Relaxed structures: Nb3C2I

One point defect at a time was put into Nb3C2I: C vacancy; I-on-Nb antisite (6-fold site); B interstitial. The perfect cell has 24 atoms. Its lattice was held, and the atoms relaxed.

A neutral C vacancy in Nb3C2I (P-3m1), 24-atom cell, relaxed in PBEsol (VASP):
{"group": "P3m1", "cell": {"a": 6.493, "c": 9.445}, "sites": [["C", "1c", "2/3", "1/3", 0.6347], ["C", "3d", 0, 0.5, 0.3617], ["C", "3d", 0.1665, 0.3329, 0.6362], ["I", "1b", "1/3", "2/3", 0.0107], ["I", "3d", 0.3326, 0.1663, 0.0013], ["Nb", "1a", 0, 0, 0.7451], ["Nb", "1b", "1/3", "2/3", 0.4978], ["Nb", "1c", "2/3", "1/3", 0.2512], ["Nb", "3d", 0.0012, 0.5006, 0.752], ["Nb", "3d", 0.1655, 0.331, 0.2466], ["Nb", "3d", 0.3431, 0.1715, 0.5019]]}

A neutral I-on-Nb antisite (6-fold site) in Nb3C2I (P-3m1), 24-atom cell, relaxed in PBEsol (VASP):
{"group": "P-3m1", "cell": {"a": 6.493, "c": 9.445}, "sites": [["C", "2d", "1/3", "2/3", 0.6345], ["C", "6i", 0.1654, 0.3309, 0.3584], ["I", "1a", 0, 0, 0], ["I", "1b", 0, 0, 0.5], ["I", "3e", 0, 0.5, 0], ["Nb", "2d", "1/3", "2/3", 0.2454], ["Nb", "3f", 0, 0.5, 0.5], ["Nb", "6i", 0.1712, 0.3425, 0.7582]]}

A neutral B interstitial in Nb3C2I (P-3m1), 24-atom cell, relaxed in PBEsol (VASP):
{"group": "P3m1", "cell": {"a": 6.493, "c": 9.445}, "sites": [["B", "1a", 0, 0, 0.3728], ["C", "1a", 0, 0, 0.2053], ["C", "1c", "2/3", "1/3", 0.6458], ["C", "3d", 0.1659, 0.3319, 0.6447], ["C", "3d", 0.5023, 0.0046, 0.3717], ["I", "1b", "1/3", "2/3", 0.007], ["I", "3d", 0.3382, 0.1691, 0.9913], ["Nb", "1a", 0, 0, 0.7567], ["Nb", "1b", "1/3", "2/3", 0.5148], ["Nb", "1c", "2/3", "1/3", 0.2554], ["Nb", "3d", 0.1764, 0.3528, 0.2555], ["Nb", "3d", 0.3405, 0.1703, 0.5117], ["Nb", "3d", 0.5004, 0.0008, 0.7596]]}
